Relaxed structures from a DFT study of the reaction O-H* + MoO2Cl2 → O-MoO2Cl* + HCl (first ligand exchange) on TiN(111), with a full layer of O in the places of the next N, and H on one O in three

They can include metastable forms and reference structures, such as a clean host or a free molecule. Learned potentials proposed many of the starting structures, and made any amorphous part.

A slab (Cl2H4MoN36O26Ti48), relaxed in r2SCAN+rVV10 with the first 48 atoms held:
117
Lattice="10.3475 0 0 -5.1737 8.9612 0 0 0 27.5" pbc="T T F"
O 1.725 0 6
O 6.898 0 6
O -0.862 1.494 6
O 4.311 1.494 6
O 1.725 2.987 6
O 6.898 2.987 6
O -0.862 4.481 6
O 4.311 4.481 6
O -3.449 5.974 6
O 1.725 5.974 6
O -0.862 7.468 6
O 4.312 7.468 6
Ti 3.449 0 6.95
Ti 8.623 0 6.95
Ti 0.862 1.494 6.95
Ti 6.036 1.494 6.95
Ti -1.725 2.987 6.95
Ti 3.449 2.987 6.95
Ti 0.862 4.481 6.95
Ti 6.036 4.481 6.95
Ti -1.725 5.974 6.95
Ti 3.449 5.974 6.95
Ti -4.311 7.468 6.95
Ti 0.862 7.468 6.95
N 0 0 8.169
N 5.174 0 8.169
N 2.587 1.494 8.169
N 7.761 1.494 8.169
N 0 2.987 8.169
N 5.174 2.987 8.169
N -2.587 4.481 8.169
N 2.587 4.481 8.169
N 0 5.974 8.169
N 5.174 5.974 8.169
N -2.587 7.468 8.169
N 2.587 7.468 8.169
Ti 1.725 0 9.389
Ti 6.898 0 9.389
Ti -0.862 1.494 9.389
Ti 4.311 1.494 9.389
Ti 1.725 2.987 9.389
Ti 6.898 2.987 9.389
Ti -0.862 4.481 9.389
Ti 4.311 4.481 9.389
Ti -3.449 5.974 9.389
Ti 1.725 5.974 9.389
Ti -0.862 7.468 9.389
Ti 4.312 7.468 9.389
N 0.859 1.497 10.611
N 6.034 1.497 10.613
N -1.721 2.987 10.613
N 3.453 2.987 10.611
N 0.86 4.477 10.61
N 6.034 4.476 10.612
N -1.727 5.977 10.613
N 3.447 5.977 10.611
N -4.308 7.467 10.612
N 0.866 7.467 10.612
N -1.727 8.957 10.611
N 3.447 8.958 10.612
Ti 0.003 0 11.829
Ti 2.586 1.493 11.828
Ti 7.758 1.493 11.833
Ti 2.587 4.48 11.825
Ti 7.757 4.48 11.833
Ti 0 5.971 11.832
Ti 5.171 5.973 11.831
Ti -2.586 7.468 11.845
Ti 2.588 7.467 11.85
Ti -0.001 8.956 11.829
Ti 0 2.989 11.851
Ti 5.172 2.988 11.85
N -0.859 1.501 13.067
N 4.318 1.499 13.062
N 1.713 2.986 13.059
N 6.89 2.986 13.072
N -0.861 4.468 13.065
N 4.319 4.471 13.061
N -3.444 5.981 13.069
N 1.728 5.983 13.062
N -0.877 7.467 13.066
N 4.299 7.469 13.063
N -3.444 8.949 13.066
N 1.728 8.952 13.068
Ti 3.38 2.989 14.237
Ti 0.896 4.538 14.245
Ti 3.481 5.905 14.242
Ti 3.48 0.075 14.254
Ti 8.661 0.063 14.259
Ti 0.895 1.431 14.254
Ti 6.07 1.432 14.268
Ti 8.555 2.987 14.272
Ti 6.074 4.538 14.266
Ti -1.677 5.906 14.252
Ti 0.786 7.47 14.253
Ti 5.953 7.457 14.251
O 2.583 1.498 15.253
O 7.759 1.488 15.255
O 0.006 2.981 15.345
O 5.172 2.983 15.346
O -2.587 4.484 15.257
O 2.585 4.484 15.309
O 0.005 5.972 15.256
O 5.168 5.969 15.258
O 2.583 7.466 15.346
O -0.006 8.958 15.255
O 5.175 8.956 15.253
O -2.588 7.466 15.379
H 4.941 3.029 16.311
H 0.232 3.052 16.313
H 2.593 7.34 16.317
H -2.59 7.46 16.344
O 4.013 3.338 17.615
O 1.107 3.431 17.615
Mo 2.584 4.11 18.145
Cl 2.672 6.416 18.199
Cl 2.574 3.804 20.376

A slab (Cl2H4MoN36O26Ti48, net moment 0.7 μB), relaxed in r2SCAN+rVV10 with the first 48 atoms held:
117
Lattice="10.3475 0 0 -5.1737 8.9612 0 0 0 27.5" pbc="T T F"
O 1.725 0 6
O 6.898 0 6
O -0.862 1.494 6
O 4.311 1.494 6
O 1.725 2.987 6
O 6.898 2.987 6
O -0.862 4.481 6
O 4.311 4.481 6
O -3.449 5.974 6
O 1.725 5.974 6
O -0.862 7.468 6
O 4.312 7.468 6
Ti 3.449 0 6.95
Ti 8.623 0 6.95
Ti 0.862 1.494 6.95
Ti 6.036 1.494 6.95
Ti -1.725 2.987 6.95
Ti 3.449 2.987 6.95
Ti 0.862 4.481 6.95
Ti 6.036 4.481 6.95
Ti -1.725 5.974 6.95
Ti 3.449 5.974 6.95
Ti -4.311 7.468 6.95
Ti 0.862 7.468 6.95
N 0 0 8.169
N 5.174 0 8.169
N 2.587 1.494 8.169
N 7.761 1.494 8.169
N 0 2.987 8.169
N 5.174 2.987 8.169
N -2.587 4.481 8.169
N 2.587 4.481 8.169
N 0 5.974 8.169
N 5.174 5.974 8.169
N -2.587 7.468 8.169
N 2.587 7.468 8.169
Ti 1.725 0 9.389
Ti 6.898 0 9.389
Ti -0.862 1.494 9.389
Ti 4.311 1.494 9.389
Ti 1.725 2.987 9.389
Ti 6.898 2.987 9.389
Ti -0.862 4.481 9.389
Ti 4.311 4.481 9.389
Ti -3.449 5.974 9.389
Ti 1.725 5.974 9.389
Ti -0.862 7.468 9.389
Ti 4.312 7.468 9.389
N 0.859 1.497 10.611
N 6.034 1.497 10.613
N -1.722 2.987 10.613
N 3.453 2.987 10.61
N 0.86 4.477 10.609
N 6.035 4.476 10.612
N -1.727 5.976 10.613
N 3.447 5.978 10.61
N -4.308 7.467 10.613
N 0.866 7.468 10.612
N -1.727 8.957 10.611
N 3.447 8.958 10.613
Ti 0.002 0 11.83
Ti 2.586 1.493 11.826
Ti 7.759 1.493 11.835
Ti 0 2.989 11.849
Ti 5.17 2.987 11.848
Ti 2.586 4.481 11.821
Ti 7.757 4.48 11.834
Ti 0.001 5.971 11.829
Ti 5.171 5.973 11.83
Ti -2.585 7.467 11.842
Ti 2.589 7.466 11.847
Ti 0 8.956 11.83
N -0.859 1.502 13.068
N 4.319 1.498 13.061
N 1.714 2.985 13.057
N 6.891 2.985 13.074
N -0.861 4.468 13.064
N 4.318 4.472 13.059
N -3.445 5.981 13.069
N 1.728 5.982 13.061
N -0.877 7.467 13.066
N 4.299 7.469 13.063
N -3.444 8.949 13.065
N 1.727 8.954 13.07
Ti 3.385 2.988 14.235
Ti 0.892 4.532 14.243
Ti 3.48 5.909 14.243
Ti 3.479 0.076 14.255
Ti 8.658 0.058 14.264
Ti 0.889 1.434 14.259
Ti 6.068 1.441 14.276
Ti 8.564 2.986 14.281
Ti 6.071 4.53 14.27
Ti -1.678 5.907 14.254
Ti 0.789 7.47 14.256
Ti 5.954 7.456 14.252
O 2.583 1.498 15.248
O -5.17 8.955 15.249
O 7.76 1.488 15.254
O 0.011 2.981 15.34
O 5.169 2.986 15.34
O -2.587 4.485 15.254
O 2.585 4.484 15.305
O 0.006 5.972 15.25
O 5.167 5.967 15.253
O 2.583 7.463 15.345
O -0.008 8.957 15.251
O -2.588 7.467 15.38
H 0.292 3.08 16.318
H 4.886 3.069 16.316
H 2.59 7.308 16.321
H -2.592 7.465 16.345
O 4.071 3.404 17.541
O 1.074 3.451 17.539
Mo 2.584 4.13 18.027
Cl 2.63 6.454 18.163
Cl 2.577 3.832 20.266

A slab (Cl2H4MoN36O26Ti48), relaxed in r2SCAN+rVV10 with the first 48 atoms held:
117
Lattice="10.3475 0 0 -5.1737 8.9612 0 0 0 27.5" pbc="T T F"
O 1.725 0 6
O 6.898 0 6
O -0.862 1.494 6
O 4.311 1.494 6
O 1.725 2.987 6
O 6.898 2.987 6
O -0.862 4.481 6
O 4.311 4.481 6
O -3.449 5.974 6
O 1.725 5.974 6
O -0.862 7.468 6
O 4.312 7.468 6
Ti 3.449 0 6.95
Ti 8.623 0 6.95
Ti 0.862 1.494 6.95
Ti 6.036 1.494 6.95
Ti -1.725 2.987 6.95
Ti 3.449 2.987 6.95
Ti 0.862 4.481 6.95
Ti 6.036 4.481 6.95
Ti -1.725 5.974 6.95
Ti 3.449 5.974 6.95
Ti -4.311 7.468 6.95
Ti 0.862 7.468 6.95
N 0 0 8.169
N 5.174 0 8.169
N 2.587 1.494 8.169
N 7.761 1.494 8.169
N 0 2.987 8.169
N 5.174 2.987 8.169
N -2.587 4.481 8.169
N 2.587 4.481 8.169
N 0 5.974 8.169
N 5.174 5.974 8.169
N -2.587 7.468 8.169
N 2.587 7.468 8.169
Ti 1.725 0 9.389
Ti 6.898 0 9.389
Ti -0.862 1.494 9.389
Ti 4.311 1.494 9.389
Ti 1.725 2.987 9.389
Ti 6.898 2.987 9.389
Ti -0.862 4.481 9.389
Ti 4.311 4.481 9.389
Ti -3.449 5.974 9.389
Ti 1.725 5.974 9.389
Ti -0.862 7.468 9.389
Ti 4.312 7.468 9.389
N 0.86 1.496 10.612
N 6.034 1.498 10.611
N -1.721 2.987 10.612
N 3.453 2.987 10.612
N 0.86 4.476 10.612
N 6.034 4.478 10.613
N -1.727 5.977 10.612
N 3.447 5.977 10.613
N -4.308 7.467 10.613
N 0.866 7.467 10.611
N -1.727 8.957 10.61
N 3.447 8.957 10.612
Ti 5.175 0 11.827
Ti 2.585 1.492 11.829
Ti 7.758 1.493 11.832
Ti 0 2.986 11.847
Ti 5.175 2.988 11.848
Ti -2.585 4.48 11.833
Ti 2.587 4.478 11.832
Ti 0 5.972 11.83
Ti 5.172 5.974 11.835
Ti -2.587 7.467 11.848
Ti 2.585 7.468 11.849
Ti 5.172 8.96 11.834
N -0.857 1.503 13.066
N 4.316 1.502 13.062
N 1.71 2.986 13.066
N 6.885 2.987 13.066
N -0.857 4.469 13.067
N 4.317 4.469 13.068
N -3.446 5.982 13.069
N 1.731 5.982 13.065
N -0.874 7.466 13.06
N 4.302 7.466 13.071
N -3.447 8.949 13.063
N 1.731 8.95 13.063
Ti 3.481 0.058 14.244
Ti 6.071 1.423 14.249
Ti 0.784 7.469 14.245
Ti 8.662 0.064 14.253
Ti 0.906 1.424 14.251
Ti 3.372 2.986 14.25
Ti 8.542 2.982 14.25
Ti 6.075 4.544 14.26
Ti 0.897 4.552 14.252
Ti -1.693 5.912 14.257
Ti 3.487 5.905 14.258
Ti 5.967 7.466 14.272
O -0.002 0.002 15.259
O 2.589 1.489 15.256
O 7.757 1.489 15.258
O -2.585 4.477 15.257
O 2.583 4.476 15.258
O -0.002 5.977 15.259
O 5.171 5.97 15.26
O -0.006 8.96 15.272
O -0.001 2.985 15.381
O 5.173 2.981 15.363
O -2.579 7.467 15.35
O 2.581 7.468 15.363
H 5.135 2.89 16.331
H -0.001 2.982 16.345
H -2.403 7.544 16.327
H 2.489 7.514 16.329
O -1.738 7.879 17.762
Cl 4.521 2.033 18.302
Cl 1.579 8.048 18.326
Mo -0.577 8.738 18.678
O -0.876 8.523 20.312

A slab (Cl2H4MoN36O26Ti48, net moment 0.6 μB), relaxed in r2SCAN+rVV10 with the first 48 atoms held:
117
Lattice="10.3475 0 0 -5.1737 8.9612 0 0 0 27.5" pbc="T T F"
O 1.725 0 6
O 6.898 0 6
O -0.862 1.494 6
O 4.311 1.494 6
O 1.725 2.987 6
O 6.898 2.987 6
O -0.862 4.481 6
O 4.311 4.481 6
O -3.449 5.974 6
O 1.725 5.974 6
O -0.862 7.468 6
O 4.312 7.468 6
Ti 3.449 0 6.95
Ti 8.623 0 6.95
Ti 0.862 1.494 6.95
Ti 6.036 1.494 6.95
Ti -1.725 2.987 6.95
Ti 3.449 2.987 6.95
Ti 0.862 4.481 6.95
Ti 6.036 4.481 6.95
Ti -1.725 5.974 6.95
Ti 3.449 5.974 6.95
Ti -4.311 7.468 6.95
Ti 0.862 7.468 6.95
N 0 0 8.169
N 5.174 0 8.169
N 2.587 1.494 8.169
N 7.761 1.494 8.169
N 0 2.987 8.169
N 5.174 2.987 8.169
N -2.587 4.481 8.169
N 2.587 4.481 8.169
N 0 5.974 8.169
N 5.174 5.974 8.169
N -2.587 7.468 8.169
N 2.587 7.468 8.169
Ti 1.725 0 9.389
Ti 6.898 0 9.389
Ti -0.862 1.494 9.389
Ti 4.311 1.494 9.389
Ti 1.725 2.987 9.389
Ti 6.898 2.987 9.389
Ti -0.862 4.481 9.389
Ti 4.311 4.481 9.389
Ti -3.449 5.974 9.389
Ti 1.725 5.974 9.389
Ti -0.862 7.468 9.389
Ti 4.312 7.468 9.389
N 0.86 1.496 10.612
N 6.034 1.498 10.611
N -1.721 2.987 10.612
N 3.454 2.987 10.611
N 0.86 4.476 10.611
N 6.034 4.478 10.613
N -1.727 5.977 10.611
N 3.448 5.977 10.613
N -4.309 7.467 10.613
N 0.866 7.467 10.61
N -1.727 8.957 10.61
N 3.447 8.956 10.612
Ti 5.175 0 11.823
Ti 2.586 1.493 11.827
Ti 7.759 1.493 11.83
Ti 0.001 2.985 11.845
Ti 5.175 2.989 11.848
Ti -2.586 4.48 11.832
Ti 2.587 4.478 11.832
Ti 0 5.971 11.827
Ti 5.172 5.974 11.836
Ti -2.588 7.468 11.847
Ti 2.584 7.467 11.847
Ti 5.171 8.96 11.833
N -0.858 1.502 13.067
N 4.316 1.502 13.061
N 1.71 2.986 13.066
N 6.885 2.987 13.066
N -0.858 4.471 13.067
N 4.317 4.47 13.07
N -3.446 5.982 13.07
N 1.731 5.981 13.064
N -0.874 7.465 13.057
N 4.303 7.467 13.072
N -3.447 8.949 13.063
N 1.732 8.95 13.062
Ti 3.48 0.055 14.245
Ti 6.07 1.423 14.248
Ti 0.787 7.468 14.243
Ti 8.662 0.062 14.259
Ti 0.906 1.426 14.252
Ti 3.372 2.986 14.254
Ti 8.542 2.982 14.251
Ti 6.073 4.543 14.265
Ti 0.895 4.553 14.254
Ti -1.697 5.917 14.263
Ti 3.485 5.909 14.26
Ti 5.973 7.466 14.277
O -0.001 0.003 15.257
O 2.59 1.489 15.253
O 7.757 1.49 15.254
O -2.585 4.476 15.255
O 2.581 4.477 15.255
O -0.003 5.976 15.253
O 5.171 5.971 15.258
O -2.579 7.47 15.346
O -0.004 8.955 15.262
O -0.001 2.986 15.381
O 5.169 2.977 15.363
O 2.581 7.471 15.362
H 5.167 2.847 16.33
H -0.003 2.985 16.346
H 2.459 7.486 16.331
H -2.389 7.604 16.334
O -1.818 7.988 17.698
Cl 5.271 1.795 18.269
Cl 1.447 7.38 18.265
Mo -0.497 8.558 18.649
O -0.821 8.43 20.289

A slab (Cl2H4MoN36O26Ti48), relaxed in r2SCAN+rVV10 with the first 48 atoms held:
117
Lattice="10.3475 0 0 -5.1737 8.9612 0 0 0 27.5" pbc="T T F"
O 1.725 0 6
O 6.898 0 6
O -0.862 1.494 6
O 4.312 1.494 6
O 1.725 2.987 6
O 6.898 2.987 6
O -0.862 4.481 6
O 4.312 4.481 6
O -3.449 5.974 6
O 1.725 5.974 6
O -0.862 7.468 6
O 4.312 7.468 6
Ti 3.449 0 6.95
Ti 8.623 0 6.95
Ti 0.862 1.494 6.95
Ti 6.036 1.494 6.95
Ti -1.725 2.987 6.95
Ti 3.449 2.987 6.95
Ti 0.862 4.481 6.95
Ti 6.036 4.481 6.95
Ti -1.725 5.974 6.95
Ti 3.449 5.974 6.95
Ti -4.312 7.468 6.95
Ti 0.862 7.468 6.95
N 0 0 8.17
N 5.174 0 8.17
N 2.587 1.494 8.17
N 7.761 1.494 8.17
N 0 2.987 8.17
N 5.174 2.987 8.17
N -2.587 4.481 8.17
N 2.587 4.481 8.17
N 0 5.974 8.17
N 5.174 5.974 8.17
N -2.587 7.468 8.17
N 2.587 7.468 8.17
Ti 1.725 0 9.389
Ti 6.898 0 9.389
Ti -0.862 1.494 9.389
Ti 4.312 1.494 9.389
Ti 1.725 2.987 9.389
Ti 6.898 2.987 9.389
Ti -0.862 4.481 9.389
Ti 4.312 4.481 9.389
Ti -3.449 5.974 9.389
Ti 1.725 5.974 9.389
Ti -0.862 7.468 9.389
Ti 4.312 7.468 9.389
N 0.861 1.497 10.613
N 6.033 1.497 10.611
N -1.721 2.986 10.612
N 3.453 2.988 10.613
N 0.861 4.477 10.612
N 6.034 4.477 10.613
N -1.727 5.978 10.612
N 3.447 5.977 10.613
N -4.308 7.467 10.613
N 0.866 7.467 10.611
N -1.727 8.957 10.61
N 3.447 8.956 10.611
Ti 10.345 0 11.831
Ti 2.587 1.492 11.831
Ti 7.758 1.492 11.828
Ti 0.001 2.989 11.845
Ti -2.584 4.481 11.83
Ti 2.587 4.477 11.834
Ti -0.001 5.975 11.831
Ti 5.173 5.973 11.834
Ti -2.587 7.47 11.849
Ti -0.002 8.959 11.826
Ti 5.175 2.985 11.85
Ti 2.586 7.468 11.85
N -0.856 1.503 13.065
N 4.314 1.503 13.062
N 1.713 2.986 13.069
N 6.888 2.989 13.062
N -0.856 4.468 13.067
N 4.316 4.472 13.073
N -3.445 5.98 13.069
N 1.732 5.981 13.065
N -0.875 7.466 13.062
N 4.3 7.465 13.068
N -3.445 8.95 13.064
N 1.729 8.951 13.06
Ti 3.49 0.06 14.245
Ti 6.068 1.431 14.239
Ti 0.793 7.467 14.244
Ti 8.66 0.057 14.256
Ti 0.91 1.426 14.252
Ti 3.379 2.989 14.264
Ti 8.539 2.976 14.252
Ti 6.069 4.539 14.269
Ti 0.896 4.553 14.254
Ti -1.69 5.906 14.253
Ti 3.482 5.914 14.273
Ti 5.961 7.468 14.258
O 0 0.003 15.254
O 2.591 1.489 15.258
O 7.756 1.486 15.253
O 5.175 2.985 15.349
O -2.584 4.475 15.255
O 2.58 4.477 15.258
O -0.004 5.977 15.257
O 5.175 5.974 15.256
O 2.586 7.475 15.348
O -0.005 8.957 15.303
O -0.002 2.985 15.38
O -2.586 7.464 15.35
H 5.247 2.764 16.314
H -0.004 2.985 16.344
H -2.484 7.531 16.321
H 2.413 7.633 16.314
O 5.447 1.801 17.624
O 1.643 8.203 17.626
Mo 5.5 0.185 18.173
Cl -1.712 8.068 18.216
Cl 5.783 0.337 20.402

A slab (Cl2H4MoN36O26Ti48, net moment 0.7 μB), relaxed in r2SCAN+rVV10 with the first 48 atoms held:
117
Lattice="10.3475 0 0 -5.1737 8.9612 0 0 0 27.5" pbc="T T F"
O 1.725 0 6
O 6.898 0 6
O -0.862 1.494 6
O 4.312 1.494 6
O 1.725 2.987 6
O 6.898 2.987 6
O -0.862 4.481 6
O 4.312 4.481 6
O -3.449 5.974 6
O 1.725 5.974 6
O -0.862 7.468 6
O 4.312 7.468 6
Ti 3.449 0 6.95
Ti 8.623 0 6.95
Ti 0.862 1.494 6.95
Ti 6.036 1.494 6.95
Ti -1.725 2.987 6.95
Ti 3.449 2.987 6.95
Ti 0.862 4.481 6.95
Ti 6.036 4.481 6.95
Ti -1.725 5.974 6.95
Ti 3.449 5.974 6.95
Ti -4.312 7.468 6.95
Ti 0.862 7.468 6.95
N 0 0 8.17
N 5.174 0 8.17
N 2.587 1.494 8.17
N 7.761 1.494 8.17
N 0 2.987 8.17
N 5.174 2.987 8.17
N -2.587 4.481 8.17
N 2.587 4.481 8.17
N 0 5.974 8.17
N 5.174 5.974 8.17
N -2.587 7.468 8.17
N 2.587 7.468 8.17
Ti 1.725 0 9.389
Ti 6.898 0 9.389
Ti -0.862 1.494 9.389
Ti 4.312 1.494 9.389
Ti 1.725 2.987 9.389
Ti 6.898 2.987 9.389
Ti -0.862 4.481 9.389
Ti 4.312 4.481 9.389
Ti -3.449 5.974 9.389
Ti 1.725 5.974 9.389
Ti -0.862 7.468 9.389
Ti 4.312 7.468 9.389
N 0.861 1.497 10.613
N 6.034 1.497 10.61
N -1.721 2.987 10.612
N 3.453 2.988 10.613
N 0.861 4.477 10.612
N 6.034 4.477 10.614
N -1.728 5.977 10.612
N 3.448 5.976 10.613
N -4.308 7.467 10.613
N 0.867 7.467 10.61
N -1.727 8.958 10.61
N 3.447 8.956 10.611
Ti 10.344 0.001 11.831
Ti 2.586 1.492 11.83
Ti 7.759 1.493 11.826
Ti 0.001 2.99 11.843
Ti 5.176 2.984 11.849
Ti -2.585 4.481 11.831
Ti 2.587 4.476 11.834
Ti 0 5.975 11.829
Ti 5.173 5.973 11.835
Ti -2.586 7.47 11.847
Ti 2.586 7.467 11.849
Ti -0.002 8.959 11.821
N -0.857 1.503 13.065
N 4.314 1.502 13.06
N 1.714 2.986 13.069
N 6.888 2.99 13.061
N -0.856 4.468 13.066
N 4.315 4.474 13.074
N -3.446 5.979 13.07
N 1.733 5.98 13.064
N -0.873 7.466 13.061
N 4.301 7.465 13.069
N -3.446 8.949 13.063
N 1.729 8.952 13.057
Ti 3.488 0.058 14.244
Ti 6.066 1.437 14.236
Ti 0.799 7.466 14.242
Ti 8.658 0.051 14.26
Ti 0.911 1.427 14.252
Ti 3.386 2.991 14.268
Ti 8.541 2.974 14.253
Ti 6.065 4.533 14.277
Ti 0.895 4.552 14.254
Ti -1.692 5.908 14.256
Ti 3.478 5.922 14.282
Ti 5.965 7.467 14.264
O 7.755 1.485 15.248
O 0 0.004 15.25
O 2.593 1.489 15.253
O 5.174 2.981 15.341
O -2.583 4.475 15.252
O 2.579 4.477 15.254
O -0.004 5.978 15.251
O 5.175 5.974 15.254
O -2.583 7.466 15.346
O 2.584 7.479 15.341
O -0.006 8.956 15.302
O -0.001 2.985 15.38
H 5.242 2.699 16.316
H -0.003 2.983 16.345
H -2.455 7.547 16.322
H 2.359 7.67 16.318
O 5.363 1.818 17.547
O 1.643 8.163 17.545
Mo 5.478 0.171 18.041
Cl -1.732 8.012 18.169
Cl 5.74 0.314 20.279

A slab (ClH3MoN36O26Ti48), relaxed in r2SCAN+rVV10 with the first 48 atoms held:
115
Lattice="10.3475 0 0 -5.1737 8.9612 0 0 0 27.5" pbc="T T F"
O 1.725 0 6
O 6.898 0 6
O -0.862 1.494 6
O 4.311 1.494 6
O 1.725 2.987 6
O 6.898 2.987 6
O -0.862 4.481 6
O 4.311 4.481 6
O -3.449 5.974 6
O 1.725 5.974 6
O -0.862 7.468 6
O 4.312 7.468 6
Ti 3.449 0 6.95
Ti 8.623 0 6.95
Ti 0.862 1.494 6.95
Ti 6.036 1.494 6.95
Ti -1.725 2.987 6.95
Ti 3.449 2.987 6.95
Ti 0.862 4.481 6.95
Ti 6.036 4.481 6.95
Ti -1.725 5.974 6.95
Ti 3.449 5.974 6.95
Ti -4.311 7.468 6.95
Ti 0.862 7.468 6.95
N 0 0 8.169
N 5.174 0 8.169
N 2.587 1.494 8.169
N 7.761 1.494 8.169
N 0 2.987 8.169
N 5.174 2.987 8.169
N -2.587 4.481 8.169
N 2.587 4.481 8.169
N 0 5.974 8.169
N 5.174 5.974 8.169
N -2.587 7.468 8.169
N 2.587 7.468 8.169
Ti 1.725 0 9.389
Ti 6.898 0 9.389
Ti -0.862 1.494 9.389
Ti 4.311 1.494 9.389
Ti 1.725 2.987 9.389
Ti 6.898 2.987 9.389
Ti -0.862 4.481 9.389
Ti 4.311 4.481 9.389
Ti -3.449 5.974 9.389
Ti 1.725 5.974 9.389
Ti -0.862 7.468 9.389
Ti 4.312 7.468 9.389
N 0.863 1.498 10.611
N 6.038 1.491 10.611
N -1.719 2.988 10.611
N 3.455 2.985 10.613
N 0.863 4.48 10.615
N 6.032 4.479 10.614
N -1.732 5.977 10.614
N 3.447 5.976 10.612
N 0.862 7.463 10.61
N 6.033 7.469 10.612
N -1.728 8.956 10.614
N 3.448 8.96 10.612
Ti -0.003 0.011 11.84
Ti 2.585 1.492 11.843
Ti 7.761 1.503 11.815
Ti 0.002 2.989 11.849
Ti 5.187 2.97 11.839
Ti 2.593 4.468 11.824
Ti 7.756 4.473 11.846
Ti -0.016 5.975 11.825
Ti 5.173 5.973 11.836
Ti -2.602 7.467 11.837
Ti 2.58 7.47 11.847
Ti -0.001 8.96 11.831
N 4.309 1.507 13.056
N 9.481 1.49 13.069
N 1.708 2.984 13.07
N 6.884 2.99 13.057
N -0.852 4.476 13.054
N 4.308 4.481 13.074
N -3.439 5.986 13.07
N 1.728 5.979 13.064
N -0.857 7.468 13.076
N 4.303 7.453 13.054
N -3.439 8.947 13.071
N 1.725 8.951 13.051
Ti 6.025 1.446 14.191
Ti 8.594 3.018 14.189
Ti 0.902 4.538 14.25
Ti 3.486 8.912 14.242
Ti 3.495 0.061 14.252
Ti 0.904 1.427 14.261
Ti 3.372 2.998 14.259
Ti 6.071 4.543 14.254
Ti -1.693 5.899 14.255
Ti 3.456 5.977 14.336
Ti 0.849 7.467 14.338
Ti 5.967 7.474 14.254
O 2.574 7.47 15.242
O 5.187 0.001 15.267
O 10.338 0.011 15.267
O 2.592 1.49 15.256
O 2.592 4.486 15.256
O 7.758 4.461 15.262
O -0.004 5.981 15.255
O 5.171 5.967 15.258
O 7.738 1.488 15.432
O -0.002 2.991 15.366
O 5.17 2.983 15.366
O -2.585 7.465 15.387
H 5.253 2.927 16.337
H -0.122 2.967 16.337
H -2.582 7.462 16.352
Mo 7.762 1.593 17.337
O 6.337 2.4 17.795
O -1.215 2.509 17.764
Cl 2.679 8.537 18.327

A slab (ClH3MoN36O26Ti48), relaxed in r2SCAN+rVV10 with the first 48 atoms held:
115
Lattice="10.3475 0 0 -5.1737 8.9612 0 0 0 27.5" pbc="T T F"
O 1.725 0 6
O 6.898 0 6
O -0.862 1.494 6
O 4.311 1.494 6
O 1.725 2.987 6
O 6.898 2.987 6
O -0.862 4.481 6
O 4.311 4.481 6
O -3.449 5.974 6
O 1.725 5.974 6
O -0.862 7.468 6
O 4.312 7.468 6
Ti 3.449 0 6.95
Ti 8.623 0 6.95
Ti 0.862 1.494 6.95
Ti 6.036 1.494 6.95
Ti -1.725 2.987 6.95
Ti 3.449 2.987 6.95
Ti 0.862 4.481 6.95
Ti 6.036 4.481 6.95
Ti -1.725 5.974 6.95
Ti 3.449 5.974 6.95
Ti -4.311 7.468 6.95
Ti 0.862 7.468 6.95
N 0 0 8.169
N 5.174 0 8.169
N 2.587 1.494 8.169
N 7.761 1.494 8.169
N 0 2.987 8.169
N 5.174 2.987 8.169
N -2.587 4.481 8.169
N 2.587 4.481 8.169
N 0 5.974 8.169
N 5.174 5.974 8.169
N -2.587 7.468 8.169
N 2.587 7.468 8.169
Ti 1.725 0 9.389
Ti 6.898 0 9.389
Ti -0.862 1.494 9.389
Ti 4.311 1.494 9.389
Ti 1.725 2.987 9.389
Ti 6.898 2.987 9.389
Ti -0.862 4.481 9.389
Ti 4.311 4.481 9.389
Ti -3.449 5.974 9.389
Ti 1.725 5.974 9.389
Ti -0.862 7.468 9.389
Ti 4.312 7.468 9.389
N 0.86 1.501 10.611
N 6.033 1.496 10.614
N -1.722 2.99 10.615
N 3.452 2.983 10.615
N 0.859 4.477 10.614
N 6.035 4.472 10.611
N -1.724 5.977 10.617
N 3.445 5.975 10.608
N -4.307 7.467 10.609
N 0.862 7.467 10.612
N -1.724 8.956 10.616
N 3.446 8.959 10.608
Ti 0.006 0.008 11.813
Ti 5.177 0 11.845
Ti 2.581 1.487 11.842
Ti 7.766 1.489 11.833
Ti 2.592 4.483 11.835
Ti 7.755 4.484 11.843
Ti 0.003 5.972 11.845
Ti 5.179 5.963 11.814
Ti 2.582 7.467 11.837
Ti -0.001 2.988 11.852
Ti 5.173 2.985 11.852
Ti -2.602 7.468 11.851
N 4.304 7.467 13.025
N -0.856 1.504 13.065
N 4.314 1.503 13.076
N 1.703 2.975 13.076
N 6.877 2.996 13.076
N -0.859 4.468 13.076
N 4.318 4.467 13.065
N -3.437 5.973 13.059
N 1.719 5.983 13.06
N -0.854 7.466 13.085
N 1.719 8.949 13.06
N -3.437 8.959 13.059
Ti 8.615 0.057 14.213
Ti 3.442 5.913 14.213
Ti 5.991 7.466 14.173
Ti 3.498 0.056 14.273
Ti 0.877 1.396 14.267
Ti 6.073 1.431 14.259
Ti 3.36 2.972 14.257
Ti 8.533 2.998 14.258
Ti 0.899 4.539 14.26
Ti 6.049 4.575 14.268
Ti -1.676 5.915 14.271
Ti 0.847 7.465 14.302
O 7.763 1.495 15.244
O 2.589 4.475 15.244
O 5.182 0 15.264
O 2.573 1.478 15.263
O 7.747 4.491 15.262
O 0.008 5.97 15.265
O 5.117 6.057 15.319
O -2.593 7.466 15.349
O 5.116 8.873 15.32
O -0.008 2.974 15.388
O 5.166 2.996 15.388
O 2.756 7.466 15.384
H -2.804 7.465 16.307
H -0.015 2.97 16.353
H 5.159 2.998 16.353
Mo 4.037 7.469 16.98
O 3.406 6.137 17.78
O 3.402 8.799 17.781
Cl -4.157 7.471 17.936
